Relaxed crystal structures

Mg4OF6 (P42/nmc), relaxed in r2SCAN:
{"group": "P4_2/nmc", "origin": 2, "cell": {"a": 6.801, "c": 4.882}, "sites": [["Mg", "8g", 0.25, 0.0026, 0.0518], ["O", "2a", 0.75, 0.25, 0.75], ["F", "4d", 0.25, 0.25, 0.3426], ["F", "8f", 0.5429, 0.4571, 0.25]]}

MgO (F-43m), relaxed in r2SCAN:
{"group": "F-43m", "cell": {"a": 4.564}, "sites": [["Mg", "4a", 0, 0, 0], ["O", "4c", 0.25, 0.25, 0.25]]}

Zn4OF6 (P42/nmc), relaxed in r2SCAN:
{"group": "P4_2/nmc", "origin": 2, "cell": {"a": 6.864, "c": 5.068}, "sites": [["Zn", "8g", 0.25, -0.0068, 0.0522], ["O", "2a", 0.75, 0.25, 0.75], ["F", "4d", 0.25, 0.25, 0.3992], ["F", "8f", 0.5427, 0.4573, 0.25]]}
